Relaxed point defects in AsPIn2 (I-42d)

Each is one defect in a periodic cell, named by the atoms that it adds and removes. Nearby atoms may have rearranged, and its site needn't be the most stable one. Unless it was free, the lattice is the bulk crystal's, which may come from another functional.

One interstitial P atom (As12In24P13, charge -3), loosely relaxed in r2SCAN:
49
Lattice="3.0035 -9.0106 -6.0024 3.0035 9.0106 -6.0024 9.0106 -3.0035 6.0024" pbc="T T T"
As 6.682 -3.235 -8.873
In 4.72 -4.454 -7.6
In 4.694 1.292 -7.575
In 7.47 -1.249 -7.409
P 6.051 -6.024 -6.027
As 3.098 -3.008 -6.034
As 8.96 -2.813 -5.956
As 9.013 2.979 -5.969
P 6.091 5.84 -5.959
P 6.018 0.024 -5.835
P 2.598 5.796 -4.986
In 13.035 -4.305 -4.924
In 4.578 3.991 -4.887
In 7.482 -4.478 -4.56
In 4.578 -7.46 -4.536
In 4.479 -1.451 -4.385
In 10.697 -1.508 -4.448
In 7.6 1.391 -4.397
P 5.984 2.849 -3.114
P 6.007 -8.959 -3.015
As 3.042 -5.972 -3.011
As 9.019 -5.968 -3.002
P 12.083 -3.087 -2.978
P 6.056 -2.992 -3.019
P 11.966 2.931 -2.971
As 9.163 -0.023 -2.891
As 2.82 -0.201 -2.753
In 10.588 -10.194 -1.651
In 7.104 4.662 -1.717
In 4.472 1.482 -1.555
In 7.521 -7.527 -1.502
In 4.598 -4.431 -1.524
In 7.553 -1.565 -1.493
In 10.53 -4.446 -1.449
In 10.464 1.672 -1.217
In 1.108 -1.923 -0.98
As 11.887 -0.442 -0.305
P 8.536 3.191 -0.302
As 11.896 -11.785 -0.061
P 9.041 -8.953 -0.024
P 8.974 -3.054 0.044
As 5.989 -0.026 -0.01
In 7.543 1.605 1.393
In 10.473 -7.446 1.483
In 4.422 -1.533 1.5
In 7.554 -4.532 1.57
In 10.516 -1.641 1.572
P 9.139 0.18 2.838
As 6.014 -2.936 3.03

One interstitial P atom (As12In24P13, charge +2, atomic moments summing to 0.5 μB), loosely relaxed in r2SCAN:
49
Lattice="3.0035 -9.0106 -6.0024 3.0035 9.0106 -6.0024 9.0106 -3.0035 6.0024" pbc="T T T"
As 5.947 -3.075 -9.087
In 7.526 -1.384 -7.573
In 4.463 -4.613 -7.482
In 4.538 1.557 -7.528
As 8.99 -3.051 -6.097
P 5.937 -0.012 -6.068
As 3.021 -8.949 -5.982
P 6.026 -5.987 -6.017
As 3.022 -2.979 -6.033
In 10.517 -1.487 -4.618
In 7.432 1.475 -4.609
In 4.602 -7.461 -4.502
In 7.449 -4.491 -4.514
In 4.539 -1.488 -4.479
In 13.379 -4.127 -4.354
In 4.901 4.431 -4.38
As 8.859 -0.137 -3.119
P 6.032 -8.976 -3.027
As 3.028 -5.952 -3.032
As 9.024 -5.979 -3.027
P 6.012 -2.994 -3.029
P 11.864 -2.825 -2.891
As 2.951 -0.075 -2.927
P 6.12 2.853 -2.889
In 10.432 1.433 -1.873
In 10.493 -10.447 -1.483
In 7.534 -7.548 -1.524
In 4.554 -4.435 -1.523
In 10.473 -4.45 -1.469
In 4.462 1.494 -1.459
In 7.614 4.428 -1.504
In 1.413 -1.686 -1.381
In 7.455 -1.616 -1.445
P 9.005 -8.998 -0.02
As 6.025 -6.008 -0.021
P 3.089 -3.018 0.023
P 9.014 -2.995 0.018
As 6.029 0.006 0.032
As 11.947 0.103 0.127
P 9.194 2.917 0.131
P 11.367 2.432 0.588
In 10.477 -7.503 1.434
In 7.584 -4.507 1.481
In 4.482 -1.489 1.534
In 10.416 -1.551 1.595
In 7.586 1.472 1.562
P 9.034 -6.026 2.939
As 6.049 -3.018 2.999
P 8.992 -0.031 3.039

One interstitial As atom (As13In24P12, charge +1), relaxed in r2SCAN:
49
Lattice="3.0035 -9.0106 -6.0024 3.0035 9.0106 -6.0024 9.0106 -3.0035 6.0024" pbc="T T T"
As 5.958 -2.954 -8.999
In 4.436 1.401 -8.542
In 4.549 -4.569 -7.462
In 7.409 -1.328 -7.548
As 8.878 -3.02 -6.155
As 3.977 0.747 -6.14
P 6.098 -5.997 -6.024
As 3.114 -2.927 -6.01
As 9.084 2.945 -5.925
P 6.038 5.989 -5.93
P 6.124 -0.049 -5.669
As 3.085 3.017 -5.726
In 10.409 -1.474 -4.761
In 13.475 -4.651 -4.697
In 4.679 -7.521 -4.594
In 7.513 -4.527 -4.469
In 4.664 -1.665 -4.259
In 7.591 1.534 -4.301
In 4.681 4.58 -4.317
P 11.791 -3.184 -3.487
As 3.152 -5.873 -3.195
P 6.023 -8.976 -2.996
As 9.12 -5.969 -2.982
As 9.048 5.988 -2.965
As 9.081 -0.139 -2.95
As 3.052 -0.047 -2.913
P 6.062 2.987 -2.911
P 6.088 -3.163 -2.833
In 10.668 1.398 -1.558
In 10.511 -10.453 -1.462
In 7.563 -7.528 -1.549
In 10.635 -4.336 -1.491
In 4.567 1.516 -1.452
In 7.573 4.418 -1.458
In 1.543 -1.597 -1.444
In 7.548 -1.627 -1.396
In 4.516 -4.533 -1.337
P 9.077 2.822 -0.114
P 9.015 -8.974 -0.027
As 0.029 -0.004 -0.004
P 9.097 -3.009 0.08
As 6.052 -0.034 0.062
In 10.475 -7.401 1.384
In 7.631 -4.516 1.548
In 7.624 1.49 1.525
In 4.472 -1.511 1.56
In 10.415 -1.509 1.69
P 9.082 -6.038 3.023
P 9.002 0.025 3.101

One interstitial As atom (As13In24P12, charge +3), relaxed in r2SCAN:
49
Lattice="3.0035 -9.0106 -6.0024 3.0035 9.0106 -6.0024 9.0106 -3.0035 6.0024" pbc="T T T"
As 5.985 -3.026 -9.024
P 8.993 -0.02 -9.027
In 4.602 1.356 -7.607
In 7.586 -1.393 -7.437
In 4.488 -4.577 -7.332
P 6.027 -6.035 -5.973
As 9.01 -3.053 -5.99
P 5.979 -0.031 -6.001
As 8.979 2.983 -6.017
In 4.563 -7.503 -4.487
In 7.408 -4.503 -4.479
In 13.465 -4.323 -4.527
In 4.56 -1.529 -4.487
In 10.565 -1.487 -4.539
In 7.435 1.491 -4.529
In 4.717 4.495 -4.502
As 8.957 -0.052 -3.053
As 3 -5.985 -3.019
As 8.943 -5.993 -2.966
P 5.992 -3.009 -3.006
P 11.969 -2.975 -3
As 3.021 -0.042 -2.978
P 6.024 2.958 -2.984
In 10.505 1.537 -1.709
In 7.483 4.503 -1.58
In 10.441 -10.482 -1.474
In 7.455 -7.592 -1.499
In 10.513 -4.47 -1.526
In 4.517 -4.45 -1.509
In 1.498 -1.605 -1.51
In 7.494 -1.594 -1.514
In 4.477 1.565 -1.506
P 8.981 -3.058 -0.06
As 5.954 -0.051 -0.06
As 0.049 0.042 -0.061
P 8.991 -8.998 -0.024
As 11.974 -5.988 0.026
P 3.017 -3.007 -0.03
As 11.998 -0.008 0.013
P 9.056 2.945 0.049
In 7.567 -4.548 1.446
In 10.429 -7.53 1.482
In 10.434 -1.712 1.491
In 4.418 -1.515 1.491
In 7.325 1.505 1.482
As 10.476 1.482 1.468
As 6.04 -3.01 2.941
P 9.045 0.042 2.915
P 9.029 -5.994 2.952

One interstitial As atom (As13In24P12, charge -1), loosely relaxed in r2SCAN:
49
Lattice="3.0035 -9.0106 -6.0024 3.0035 9.0106 -6.0024 9.0106 -3.0035 6.0024" pbc="T T T"
As 5.924 -3.02 -9.03
P 9.165 -0.042 -8.877
In 7.519 -1.477 -7.563
In 4.527 1.393 -7.555
In 4.483 -4.598 -7.497
P 6.042 -0.038 -6.05
As 3.031 2.988 -6.056
P 6.047 -6.016 -6.041
As 9.006 -3.029 -6.01
P 11.999 -0.03 -5.972
As 9.031 2.968 -5.982
As 4.018 8.097 -5.458
As 14.125 -2.231 -5.404
In 4.631 -1.559 -4.583
In 4.825 -7.617 -4.526
In 7.479 -4.539 -4.5
In 13.238 -4.513 -4.492
In 10.567 -1.538 -4.477
In 7.427 1.484 -4.515
In 4.544 4.541 -4.547
As 3.082 0.006 -3.154
P 12.046 2.91 -3.058
As 8.94 5.922 -3.072
As 3.145 -6.12 -3.012
As 9.01 -6.051 -2.974
P 6.029 -3.039 -3.022
As 8.989 -0.012 -3.003
P 5.978 3.001 -3.047
P 11.867 -3.057 -2.857
In 1.67 -1.67 -1.757
In 10.386 -10.465 -1.682
In 4.571 -4.528 -1.516
In 7.487 -1.58 -1.508
In 4.507 1.543 -1.548
In 10.527 1.545 -1.517
In 7.472 4.407 -1.509
In 7.554 -7.584 -1.389
In 10.426 -4.492 -1.381
P 3.089 -3.114 -0.074
As 11.987 -6.077 0.034
P 8.935 -3.018 0.048
As 5.971 -0.026 -0.016
P 8.967 2.94 -0.045
In 10.456 -1.496 1.43
In 10.515 -7.663 1.54
In 7.565 -4.572 1.529
In 4.389 -1.545 1.459
In 7.548 1.462 1.495
P 9.015 -0.035 2.961

One interstitial As atom (As13In24P12, charge -3), loosely relaxed in r2SCAN:
49
Lattice="3.0035 -9.0106 -6.0024 3.0035 9.0106 -6.0024 9.0106 -3.0035 6.0024" pbc="T T T"
As 6.823 -3.327 -8.704
In 4.732 -4.445 -7.59
In 4.692 1.294 -7.574
In 7.525 -1.251 -7.373
As 3.087 -3.006 -6.05
P 6.018 -6.045 -6.01
As 8.992 2.983 -5.976
P 6.095 5.864 -5.997
As 8.997 -2.845 -5.938
P 6.014 0 -5.85
In 13.008 -4.263 -4.912
In 4.655 4.018 -4.897
As 2.556 5.735 -4.894
In 7.482 -4.499 -4.576
In 4.545 -7.477 -4.522
In 4.468 -1.468 -4.391
In 10.695 -1.499 -4.441
In 7.576 1.388 -4.405
P 5.983 2.845 -3.1
P 5.999 -8.959 -3.011
As 3.018 -5.966 -3.018
As 9.014 -5.974 -3
P 12.062 -3.066 -2.964
P 6.064 -2.997 -3.037
P 11.957 2.937 -2.997
As 9.144 -0.023 -2.903
As 2.811 -0.195 -2.767
In 10.584 -10.188 -1.659
In 7.136 4.657 -1.725
In 4.6 -4.433 -1.551
In 7.51 -7.521 -1.499
In 10.514 -4.441 -1.451
In 7.536 -1.561 -1.498
In 4.452 1.489 -1.543
In 10.472 1.66 -1.261
In 1.122 -1.889 -1.042
As 11.93 -0.408 -0.277
P 8.561 3.186 -0.297
As 11.877 -11.792 -0.073
P 9.026 -8.959 -0.035
P 8.972 -3.037 0.037
As 5.981 -0.019 -0.01
In 7.549 1.605 1.397
In 10.458 -7.444 1.457
In 7.545 -4.522 1.543
In 4.407 -1.523 1.492
In 10.513 -1.618 1.564
P 9.144 0.191 2.844
As 6.008 -2.929 3.008

One interstitial As atom (As13In24P12, charge +2, atomic moments summing to 0.5 μB), loosely relaxed in r2SCAN:
49
Lattice="3.0035 -9.0106 -6.0024 3.0035 9.0106 -6.0024 9.0106 -3.0035 6.0024" pbc="T T T"
As 6.01 -3.006 -9.007
P 9.005 -0.008 -9.006
In 4.622 1.355 -7.599
In 7.53 -1.448 -7.504
In 4.522 -4.558 -7.421
P 6.033 -6.007 -5.98
As 3.006 -2.988 -5.99
As 9.02 -3.012 -5.994
P 6.018 -0.025 -6.006
As 3.052 2.954 -6.032
As 8.984 2.997 -6.01
In 4.593 -7.498 -4.494
In 7.427 -4.473 -4.491
In 13.482 -4.421 -4.501
In 4.587 -1.513 -4.499
In 10.582 -1.492 -4.522
In 7.425 1.508 -4.527
In 4.622 4.508 -4.495
As 8.968 -0.032 -3.055
As 3.025 -5.984 -3.022
P 6.009 -2.99 -2.992
P 12.007 -2.982 -3.012
As 3.046 -0.049 -2.959
P 5.998 2.974 -3.005
As 8.939 -5.95 -2.93
In 10.523 1.547 -1.714
In 7.443 4.494 -1.573
In 10.428 -10.511 -1.45
In 7.461 -7.586 -1.485
In 4.517 -4.429 -1.504
In 10.557 -4.444 -1.508
In 1.506 -1.588 -1.481
In 7.522 -1.57 -1.5
In 4.491 1.584 -1.497
P 9.001 -8.99 -0.008
P 3.009 -3.015 -0.006
P 8.995 -3.049 -0.042
As 0.037 0.03 -0.024
As 5.953 -0.049 -0.045
P 9.005 3.005 0.016
As 10.19 1.231 1.226
In 10.464 -7.516 1.477
In 7.567 -4.537 1.461
In 10.459 -1.719 1.511
In 4.408 -1.513 1.508
In 7.28 1.526 1.51
P 9.053 -5.978 2.953
As 6.021 -3.023 2.959
P 9.01 0.005 2.995

One interstitial In atom (As12In25P12, charge +3), relaxed in r2SCAN:
49
Lattice="3.0035 -9.0106 -6.0024 3.0035 9.0106 -6.0024 9.0106 -3.0035 6.0024" pbc="T T T"
As 6.02 -2.998 -8.986
In 4.604 1.345 -7.619
In 7.609 -1.356 -7.405
In 4.489 -4.584 -7.321
P 6.029 -6.039 -5.967
As 9.01 -3.046 -5.994
P 5.977 -0.021 -5.996
As 8.983 2.984 -6.023
In 4.552 -7.493 -4.476
In 7.422 -4.506 -4.484
In 13.455 -4.325 -4.532
In 4.569 -1.532 -4.488
In 10.566 -1.488 -4.541
In 7.435 1.498 -4.536
In 4.722 4.49 -4.52
As 8.955 -0.048 -3.061
P 5.994 -9.019 -3.027
As 2.993 -5.976 -3.012
As 8.963 -5.987 -2.968
P 5.998 -3.016 -3.011
P 11.958 -2.98 -3.003
As 3.028 -0.045 -2.98
P 6.011 2.942 -2.985
In 10.485 1.555 -1.721
In 7.455 4.501 -1.598
In 10.424 -10.51 -1.453
In 7.47 -7.579 -1.512
In 10.516 -4.468 -1.51
In 4.521 -4.445 -1.507
In 1.496 -1.6 -1.523
In 7.498 -1.596 -1.527
In 4.476 1.549 -1.488
P 8.977 -3.053 -0.058
As 5.965 -0.063 -0.053
As 0.052 0.033 -0.05
P 8.988 -9.001 -0.027
As 11.979 -5.989 0.029
P 3.02 -2.997 -0.038
As 12.008 -0.025 -0.046
P 9.012 2.987 -0.006
In 7.562 -4.544 1.443
In 10.423 -7.529 1.479
In 10.436 -1.714 1.491
In 4.416 -1.517 1.497
In 7.342 1.488 1.491
In 10.505 1.489 1.488
P 9.023 -5.988 2.945
As 6.028 -3.02 2.945
P 9.01 -0.016 2.975

One interstitial In atom (As12In25P12, charge +1), relaxed in r2SCAN:
49
Lattice="3.0035 -9.0106 -6.0024 3.0035 9.0106 -6.0024 9.0106 -3.0035 6.0024" pbc="T T T"
As 6.019 -0.027 -11.96
As 6.017 -3.011 -8.988
In 4.56 -4.553 -7.458
In 7.507 -1.415 -7.513
In 4.506 1.434 -7.514
P 6.03 -6.01 -5.979
In 9.026 -5.987 -5.96
As 9.015 -2.977 -6.013
P 6.002 0.002 -6.013
As 3.011 2.995 -6.011
P 5.971 6.009 -5.973
In 4.541 -1.51 -4.58
In 4.572 -7.497 -4.481
In 13.454 -4.53 -4.477
In 10.58 -1.489 -4.497
In 7.438 1.504 -4.519
In 4.556 4.492 -4.485
In 7.286 -4.333 -4.333
As 2.875 -0.136 -3.113
P 6.011 -8.996 -2.991
As 3.001 -6.001 -2.997
As 9.002 -6.009 -2.974
P 12.026 -2.996 -3.02
As 9.003 0.003 -3.017
P 6.03 3.011 -3
P 11.986 2.99 -3.01
P 5.874 -2.885 -2.893
In 4.346 1.419 -1.695
In 7.709 4.614 -1.681
In 7.507 -7.58 -1.471
In 4.446 -4.448 -1.451
In 10.545 -4.432 -1.529
In 1.44 -1.614 -1.472
In 7.521 -1.529 -1.492
In 10.511 1.543 -1.505
In 10.548 -10.461 -1.417
P 9.015 -3.014 -0.066
P 9.021 -9.009 0.007
As 5.997 -6.003 -0.008
As 11.993 -6.039 -0.028
As 6.007 0.023 -0.006
P 9.026 2.982 0.001
In 7.619 -4.526 1.438
In 10.441 -1.53 1.429
In 10.446 -7.51 1.516
In 4.401 -1.455 1.468
In 7.738 1.341 1.68
As 6.15 -2.862 2.859
P 9.15 -0.115 3.116

One interstitial In atom (As12In25P12, charge +2, atomic moments summing to 0.6 μB), relaxed in r2SCAN:
49
Lattice="3.0035 -9.0106 -6.0024 3.0035 9.0106 -6.0024 9.0106 -3.0035 6.0024" pbc="T T T"
As 6.019 -0.023 -11.967
As 6 -3.008 -9.003
P 9.004 -0.004 -8.979
In 4.571 -4.548 -7.455
In 7.483 -1.436 -7.513
In 4.521 1.445 -7.516
P 6.066 -6.013 -5.968
In 9.028 -5.988 -5.954
As 9.008 -3.023 -6.008
P 6.006 0.004 -6.009
As 3.021 3.006 -6.011
P 5.984 6.007 -5.973
In 4.54 -1.51 -4.591
In 4.576 -7.515 -4.471
In 13.442 -4.509 -4.481
In 10.593 -1.503 -4.503
In 7.452 1.496 -4.513
In 4.556 4.505 -4.479
In 7.271 -4.322 -4.31
As 2.871 -0.147 -3.109
As 3.011 -5.999 -3.011
As 9.008 -6.006 -3.005
P 12.031 -2.986 -3.015
As 9.01 -0.011 -3.03
P 6.026 3.006 -2.981
P 11.979 2.984 -2.999
P 5.869 -2.872 -2.882
In 4.332 1.412 -1.712
In 7.71 4.623 -1.713
In 7.491 -7.587 -1.484
In 4.449 -4.458 -1.453
In 10.552 -4.419 -1.534
In 1.436 -1.627 -1.462
In 7.532 -1.514 -1.492
In 10.498 1.532 -1.511
In 10.542 -10.454 -1.413
P 9.011 -3.013 -0.06
P 9.011 -9.006 0
As 6.002 -6.002 -0.007
As 11.982 -6.044 -0.027
As 6.016 0.064 0.009
P 8.987 2.995 -0.004
In 7.625 -4.536 1.442
In 10.454 -1.526 1.419
In 10.435 -7.515 1.523
In 4.39 -1.444 1.472
In 7.765 1.342 1.698
As 6.154 -2.852 2.847
P 9.162 -0.12 3.121

P in place of one In atom (As12In23P13, charge +2), relaxed in r2SCAN:
48
Lattice="3.0035 -9.0106 -6.0024 3.0035 9.0106 -6.0024 9.0106 -3.0035 6.0024" pbc="T T T"
As 6.01 -3.085 -8.964
In 4.438 -4.624 -7.46
In 7.436 -1.406 -7.543
In 4.517 1.379 -7.542
As 8.945 -3.002 -6.054
P 11.935 0.002 -6.06
As 3.066 3.012 -6.061
P 6 0.007 -5.998
P 6.033 5.962 -6.017
As 3.143 -8.888 -5.864
As 8.987 2.999 -5.949
P 5.838 -6.195 -5.818
P 4.565 -7.51 -4.507
In 7.41 -4.511 -4.466
In 4.569 -1.508 -4.508
In 10.519 -1.51 -4.526
In 4.59 4.48 -4.495
In 13.481 -4.519 -4.409
In 7.405 1.493 -4.447
P 5.832 -8.842 -3.204
As 3.132 -6.14 -3.156
As 9.027 -5.994 -3.031
P 6.006 -2.984 -3
P 11.988 -2.997 -3.031
As 3.008 0.006 -3.029
As 9.018 0.012 -2.997
As 9.007 6.037 -2.965
P 5.969 2.998 -2.936
In 10.533 -10.385 -1.493
In 7.455 -7.483 -1.546
In 4.574 -4.469 -1.517
In 10.498 -4.427 -1.508
In 1.581 -1.55 -1.485
In 7.534 -1.563 -1.505
In 4.478 1.496 -1.463
In 10.535 1.573 -1.51
In 7.507 4.446 -1.485
As 12.008 -5.995 -0.012
P 9.015 -3.002 -0.002
As 6.065 0.025 0.002
P 9.078 3.054 -0.011
In 10.414 -7.503 1.421
In 4.469 -1.477 1.428
In 10.49 -1.496 1.442
In 7.585 -4.482 1.517
In 7.633 1.545 1.492
P 9.048 -5.99 3.026
P 9.041 -0.017 2.962

P in place of one In atom (As12In23P13, charge +1, atomic moments summing to 0.5 μB), loosely relaxed in r2SCAN:
48
Lattice="3.0035 -9.0106 -6.0024 3.0035 9.0106 -6.0024 9.0106 -3.0035 6.0024" pbc="T T T"
As 6.008 -3.07 -8.96
In 4.452 -4.625 -7.458
In 7.479 -1.409 -7.55
In 4.514 1.437 -7.543
As 8.95 -3.011 -6.033
P 6.007 0.016 -6.024
P 11.956 0.015 -6.042
As 3.03 3.014 -6.035
As 8.988 3.006 -5.996
P 6.027 5.976 -6.001
As 3.164 -8.891 -5.874
P 5.873 -6.183 -5.874
P 4.6 -7.506 -4.48
In 7.398 -4.536 -4.482
In 4.58 -1.504 -4.529
In 10.54 -1.511 -4.526
In 7.424 1.501 -4.481
In 4.579 4.486 -4.493
In 13.503 -4.497 -4.429
P 5.915 -8.938 -3.185
As 3.031 -6.05 -3.135
As 9.02 -6.005 -3.024
P 5.998 -2.994 -3.009
P 12.003 -2.992 -3.023
As 3.015 -0.002 -3.032
As 9.019 0.01 -3.007
P 5.986 2.996 -2.961
As 9.034 6.016 -2.955
In 7.454 -7.536 -1.56
In 10.543 -10.4 -1.467
In 4.508 -4.466 -1.541
In 10.511 -4.433 -1.515
In 7.528 -1.567 -1.518
In 1.57 -1.546 -1.479
In 4.492 1.509 -1.477
In 10.516 1.58 -1.502
In 7.504 4.446 -1.486
As 11.998 -6.005 -0.005
P 9.016 -3.004 -0.012
As 6.053 0.004 -0.001
P 9.064 3.055 0.006
In 10.383 -7.473 1.476
In 7.572 -4.486 1.501
In 4.486 -1.512 1.471
In 10.472 -1.503 1.463
In 7.616 1.533 1.491
P 9.01 -5.958 3.039
P 9.026 -0.017 2.976

In in place of one P atom (As12In25P11, charge -2), loosely relaxed in r2SCAN:
48
Lattice="3.0035 -9.0106 -6.0024 3.0035 9.0106 -6.0024 9.0106 -3.0035 6.0024" pbc="T T T"
As 6.017 -3.051 -9.061
In 7.567 -1.474 -7.598
In 4.421 1.468 -7.589
In 4.499 -4.54 -7.502
P 5.988 -6.008 -6.003
As 9.002 -3.055 -6.041
As 14.979 -3.007 -5.969
In 6 -0.004 -6.03
P 11.967 -0.019 -6.027
P 6.021 5.98 -5.995
As 9.07 3.003 -5.934
In 10.48 -1.502 -4.554
In 4.554 -7.502 -4.487
In 7.432 -4.506 -4.503
In 13.424 -4.511 -4.459
In 4.583 4.457 -4.506
In 4.551 -1.572 -4.421
In 7.463 1.536 -4.413
P 6.075 -9.028 -3.095
As 2.972 -5.956 -3.054
P 11.927 -2.974 -3.09
As 9.008 -6.008 -2.999
As 9.063 0.024 -2.953
P 12.018 3.01 -2.982
P 6.003 -3.085 -2.923
As 2.963 -0.024 -2.941
P 6.031 3.055 -2.927
In 10.504 -10.448 -1.497
In 7.478 -7.571 -1.517
In 4.515 -4.522 -1.453
In 10.536 -4.421 -1.519
In 7.549 -1.582 -1.532
In 4.498 1.578 -1.509
In 10.521 1.588 -1.459
In 7.543 4.449 -1.455
In 1.481 -1.568 -1.444
As 11.965 -6.02 0.001
P 9.059 -2.976 0.003
As 6.05 0.002 -0.047
As 12 0.034 -0.015
P 9.015 3.001 0.026
In 4.499 -1.507 1.443
In 10.399 -7.505 1.452
In 7.634 -4.478 1.491
In 10.492 -1.482 1.513
In 7.566 1.497 1.507
As 6.026 -3.013 2.992
P 9.009 -0.002 3.009

In in place of one P atom (As12In25P11, charge -1, atomic moments summing to 0.6 μB), loosely relaxed in r2SCAN:
48
Lattice="3.0035 -9.0106 -6.0024 3.0035 9.0106 -6.0024 9.0106 -3.0035 6.0024" pbc="T T T"
As 5.984 -3.068 -9.085
In 7.535 -1.444 -7.724
In 4.437 1.443 -7.709
In 4.486 -4.546 -7.489
P 6.003 -5.996 -6.017
As 8.934 -2.98 -6.042
As 14.977 -3.003 -5.973
In 6.002 -0.002 -5.971
P 11.976 -0.017 -6.032
As 3.056 2.967 -6.005
P 6.022 5.984 -5.984
In 10.484 -1.481 -4.56
In 4.567 -7.493 -4.524
In 7.415 -4.493 -4.497
In 13.414 -4.52 -4.499
In 4.612 4.452 -4.498
In 4.498 -1.576 -4.394
In 7.518 1.553 -4.388
P 6.084 -8.992 -3.108
As 3.007 -5.957 -3.058
P 11.908 -3.012 -3.105
As 9.008 -5.994 -3.011
P 12.021 2.995 -2.964
P 5.989 -3.071 -2.922
As 2.951 -0.022 -2.914
As 9.074 0.005 -2.927
P 6.039 3.049 -2.919
In 10.515 -10.441 -1.505
In 7.493 -7.555 -1.513
In 10.519 -4.437 -1.498
In 7.541 -1.592 -1.514
In 4.508 1.571 -1.499
In 7.516 4.484 -1.452
In 4.521 -4.51 -1.433
In 1.476 -1.577 -1.431
In 10.547 1.557 -1.444
As 11.955 -6.034 0.016
P 9.053 -2.986 0.017
As 6.048 -0.001 -0.035
P 9.001 2.994 0.003
As 6.083 -5.997 0.07
In 4.505 -1.512 1.449
In 10.386 -7.514 1.467
In 7.635 -4.481 1.518
In 10.49 -1.5 1.525
In 7.566 1.5 1.508
As 6.024 -3.006 3.006
P 9.017 0.005 3

In in place of one As atom (As11In25P12, charge -2), loosely relaxed in r2SCAN:
48
Lattice="3.0035 -9.0106 -6.0024 3.0035 9.0106 -6.0024 9.0106 -3.0035 6.0024" pbc="T T T"
As 5.983 -3.041 -8.976
In 4.52 -4.617 -7.482
In 7.528 -1.448 -7.542
In 4.507 1.452 -7.525
P 6.063 -5.99 -5.968
As 3.013 -3.019 -6.002
As 9.042 -2.979 -6.009
P 6.036 0.001 -6.04
As 9.014 3.014 -5.986
P 6.01 5.957 -6.033
In 4.604 -7.522 -4.489
In 7.488 -4.478 -4.509
In 13.415 -4.506 -4.486
In 4.6 -1.492 -4.54
In 10.611 -1.49 -4.497
In 7.442 1.501 -4.505
In 4.554 4.512 -4.508
P 6.054 -8.99 -2.958
As 3.046 -5.989 -2.977
As 9.01 -6.005 -2.99
P 6.017 -3.002 -3.01
As 3.031 -0.033 -3.046
As 9.006 -0.004 -3
P 6 3.003 -3.011
P 11.961 -3.019 -2.943
In 10.502 -10.409 -1.526
In 7.512 -7.558 -1.465
In 4.523 -4.44 -1.484
In 10.48 -4.44 -1.451
In 1.489 -1.61 -1.525
In 7.495 -1.56 -1.492
In 4.481 1.565 -1.52
In 10.509 1.59 -1.505
In 7.522 4.462 -1.529
P 8.994 -8.982 -0.01
P 8.973 -3.002 0.034
As 5.959 -0.014 -0.011
As 11.998 -0.007 -0.005
P 8.963 2.991 -0.017
In 10.465 -7.555 1.493
In 7.545 -4.504 1.548
In 4.364 -1.516 1.475
In 10.437 -1.499 1.525
In 7.54 1.51 1.454
P 9.019 -6.06 2.943
As 5.962 -2.957 2.958
P 8.989 0.059 2.95
In 9.004 -3.003 5.983

In in place of one As atom (As11In25P12, charge -1, atomic moments summing to 0.6 μB), loosely relaxed in r2SCAN:
48
Lattice="3.0035 -9.0106 -6.0024 3.0035 9.0106 -6.0024 9.0106 -3.0035 6.0024" pbc="T T T"
In 6.008 -0.007 -11.968
As 5.976 -3.026 -8.978
In 4.524 -4.599 -7.468
In 7.524 -1.451 -7.53
In 4.51 1.443 -7.516
P 6.073 -5.974 -5.965
As 3.01 -3.017 -5.99
As 9.034 -2.984 -5.997
P 6.035 0 -6.032
As 9.003 3.001 -6.006
P 5.955 6.02 -6.035
In 4.647 -7.499 -4.466
In 7.489 -4.479 -4.483
In 13.363 -4.51 -4.461
In 4.615 -1.506 -4.544
In 10.602 -1.502 -4.485
In 7.438 1.504 -4.503
In 4.538 4.523 -4.506
As 3.061 0.005 -3.072
As 8.937 6.002 -3.066
As 3.047 -5.995 -2.965
As 9.016 -6.012 -2.972
P 6.015 -2.998 -2.995
As 9.009 0.005 -3.005
P 5.995 3.016 -3.021
P 6.066 -9.002 -2.942
P 11.948 -3.016 -2.924
In 1.5 -1.567 -1.651
In 10.479 -10.448 -1.641
In 7.544 -7.584 -1.454
In 4.5 -4.415 -1.482
In 7.505 -1.554 -1.498
In 4.495 1.585 -1.51
In 10.499 1.584 -1.496
In 7.499 4.442 -1.503
In 10.477 -4.443 -1.435
P 9.053 -9.044 0.002
P 8.972 -2.996 0.034
As 5.97 -0.009 -0.014
As 12.009 0.005 -0.018
P 8.955 2.976 -0.002
In 10.487 -7.56 1.504
In 7.541 -4.519 1.51
In 4.368 -1.49 1.466
In 10.451 -1.49 1.494
In 7.53 1.5 1.476
P 8.997 -6.064 2.933
P 9.014 0.042 2.961
